Relaxed structures: Fm-3m CaO(100) on Pnma Cd2GeAs4(001)

5 cells of CaO(100) on 1 of Cd2GeAs4(001), with [031] along [100]; the film is strained by −2.1% and −4.6% in the plane and +1.9% along its normal. The learned potential PET-MAD placed the film on the substrate, for up to three pairs of terminations. DFT then relaxed up to 6 Å on each side of the interface, with the rest of the substrate held and the rest of the film rigid, and the same atoms of each slab alone.

The interface (32 As, 40 Ca, 16 Cd, 8 Ge and 40 O atoms), relaxed in r2SCAN+rVV10:
136
Lattice="7.2303 0 0 0 7.4164 0 0 0 57.6" pbc="T T F"
As 0.278 3.783 6.869
As 0.272 7.347 6.866
Cd 2.626 0.001 8.002
Cd 2.626 3.703 8.012
Ge 6.765 1.857 8.174
As 6.484 5.564 8.213
As 4.38 1.853 8.747
As 2.921 5.564 9.918
As 0.808 1.851 10.293
Ge 0.538 5.564 10.325
Cd 4.308 0.211 10.947
Cd 4.314 3.505 10.945
As 6.898 0.083 11.522
As 6.901 3.625 11.519
As 3.29 0.098 13.4
As 3.29 3.61 13.4
Cd 0.666 0.19 13.973
Cd 0.666 3.518 13.973
As 4.443 1.854 14.647
Ge 4.191 5.562 14.576
As 6.555 5.562 15.115
As 0.675 1.854 16.141
As 2.787 5.562 16.61
Ge 3.039 1.854 16.681
Cd 6.564 3.898 17.284
Cd 6.564 7.226 17.284
As 3.94 3.806 17.856
As 3.94 7.318 17.856
As 0.325 3.806 19.765
As 0.325 7.318 19.765
Cd 2.949 3.898 20.338
Cd 2.949 7.226 20.338
Ge 6.654 1.854 20.941
As 6.402 5.562 21.012
As 4.29 1.854 21.48
As 2.94 5.562 22.506
As 0.828 1.854 22.974
Ge 0.576 5.562 23.046
Cd 4.281 0.19 23.649
Cd 4.281 3.518 23.649
As 6.905 0.098 24.221
As 6.905 3.61 24.221
As 3.284 0.089 26.119
As 3.277 3.594 26.111
Cd 0.677 0.251 26.708
Cd 0.671 3.429 26.707
Ge 4.184 5.545 27.281
As 4.429 1.847 27.356
As 6.565 5.549 27.711
As 0.764 1.835 28.985
As 2.864 5.528 29.375
Ge 3.164 1.85 29.461
Cd 6.325 3.773 29.733
Cd 6.309 7.315 29.754
As 3.871 7.302 30.715
As 3.907 3.792 30.766
Ca 4.323 0.291 33.733
Ca 7.225 1.775 33.695
Ca 2.882 3.257 33.704
O 0.705 4.005 33.701
Ca 5.763 4.741 33.697
Ca 1.455 6.228 33.684
O 6.509 6.963 33.692
O 2.153 1.04 33.777
O 5.059 2.509 33.753
O 3.608 5.483 33.81
O 4.338 0.293 36.13
Ca 2.161 1.032 36.125
O 7.221 1.774 36.106
Ca 5.053 2.519 36.123
O 2.881 3.256 36.126
Ca 0.717 3.999 36.112
O 5.783 4.743 36.109
Ca 3.606 5.481 36.132
O 1.433 6.221 36.11
Ca 6.503 6.965 36.114
Ca 4.331 0.291 38.55
O 2.162 1.032 38.55
Ca 7.224 1.774 38.55
O 5.054 2.515 38.55
Ca 2.885 3.257 38.55
O 0.716 3.999 38.55
Ca 5.777 4.74 38.55
O 3.608 5.482 38.55
Ca 1.439 6.224 38.55
O 6.5 6.965 38.55
O 4.331 0.291 40.993
Ca 2.162 1.032 40.993
O 7.224 1.774 40.993
Ca 5.054 2.515 40.993
O 2.885 3.257 40.993
Ca 0.716 3.999 40.993
O 5.777 4.74 40.993
Ca 3.608 5.482 40.993
O 1.439 6.224 40.993
Ca 6.5 6.965 40.993
Ca 4.331 0.291 43.435
O 2.162 1.032 43.435
Ca 7.224 1.774 43.435
O 5.054 2.515 43.435
Ca 2.885 3.257 43.435
O 0.716 3.999 43.435
Ca 5.777 4.74 43.435
O 3.608 5.482 43.435
Ca 1.439 6.224 43.435
O 6.5 6.965 43.435
O 4.331 0.291 45.878
Ca 2.162 1.032 45.878
O 7.224 1.774 45.878
Ca 5.054 2.515 45.878
O 2.885 3.257 45.878
Ca 0.716 3.999 45.878
O 5.777 4.74 45.878
Ca 3.608 5.482 45.878
O 1.439 6.224 45.878
Ca 6.5 6.965 45.878
Ca 4.335 0.292 48.31
O 2.163 1.032 48.295
Ca 7.227 1.776 48.31
O 5.055 2.515 48.295
Ca 2.889 3.259 48.31
O 0.717 3.999 48.295
Ca 5.781 4.742 48.31
O 3.609 5.482 48.295
Ca 1.443 6.225 48.31
O 6.501 6.965 48.295
O 4.332 0.288 50.688
Ca 2.164 1.03 50.732
O 7.224 1.771 50.688
Ca 5.056 2.513 50.732
O 2.886 3.255 50.688
Ca 0.718 3.997 50.732
O 5.778 4.738 50.688
Ca 3.61 5.48 50.732
O 1.44 6.221 50.688
Ca 6.502 6.963 50.732

The strained slab of Fm-3m CaO(100) alone (40 Ca and 40 O atoms), relaxed in r2SCAN+rVV10:
80
Lattice="7.2303 0 0 0 7.4164 0 0 0 30.24" pbc="T T F"
Ca 4.343 0.283 6.616
O 2.174 1.025 6.644
Ca 0.005 1.767 6.616
O 5.066 2.508 6.644
Ca 2.897 3.25 6.617
O 0.728 3.991 6.644
Ca 5.789 4.733 6.616
O 3.62 5.475 6.644
Ca 1.451 6.217 6.616
O 6.512 6.958 6.644
O 4.342 0.284 9.016
Ca 2.173 1.026 9.027
O 0.004 1.767 9.016
Ca 5.065 2.509 9.027
O 2.896 3.25 9.015
Ca 0.727 3.992 9.027
O 5.788 4.734 9.016
Ca 3.619 5.476 9.027
O 1.45 6.217 9.015
Ca 6.511 6.958 9.027
Ca 4.342 0.285 11.454
O 2.173 1.026 11.454
Ca 0.004 1.768 11.454
O 5.065 2.51 11.454
Ca 2.896 3.251 11.454
O 0.727 3.993 11.454
Ca 5.788 4.734 11.454
O 3.619 5.476 11.454
Ca 1.45 6.218 11.454
O 6.511 6.959 11.454
O 4.342 0.285 13.896
Ca 2.173 1.026 13.896
O 0.004 1.768 13.896
Ca 5.065 2.51 13.896
O 2.896 3.251 13.896
Ca 0.727 3.993 13.896
O 5.788 4.734 13.896
Ca 3.619 5.476 13.896
O 1.45 6.218 13.896
Ca 6.511 6.959 13.896
Ca 4.342 0.285 16.339
O 2.173 1.026 16.339
Ca 0.004 1.768 16.339
O 5.065 2.51 16.339
Ca 2.896 3.251 16.339
O 0.727 3.993 16.339
Ca 5.788 4.734 16.339
O 3.619 5.476 16.339
Ca 1.45 6.218 16.339
O 6.511 6.959 16.339
O 4.342 0.285 18.781
Ca 2.173 1.026 18.781
O 0.004 1.768 18.781
Ca 5.065 2.51 18.781
O 2.896 3.251 18.781
Ca 0.727 3.993 18.781
O 5.788 4.734 18.781
Ca 3.619 5.476 18.781
O 1.45 6.218 18.781
Ca 6.511 6.959 18.781
Ca 4.346 0.286 21.214
O 2.174 1.026 21.198
Ca 0.008 1.77 21.214
O 5.066 2.509 21.198
Ca 2.9 3.253 21.214
O 0.728 3.993 21.198
Ca 5.792 4.736 21.214
O 3.62 5.476 21.198
Ca 1.454 6.219 21.214
O 6.512 6.959 21.198
O 4.343 0.282 23.591
Ca 2.175 1.024 23.636
O 0.005 1.765 23.591
Ca 5.067 2.507 23.636
O 2.897 3.249 23.591
Ca 0.729 3.991 23.636
O 5.789 4.732 23.591
Ca 3.621 5.474 23.636
O 1.451 6.215 23.591
Ca 6.513 6.957 23.636
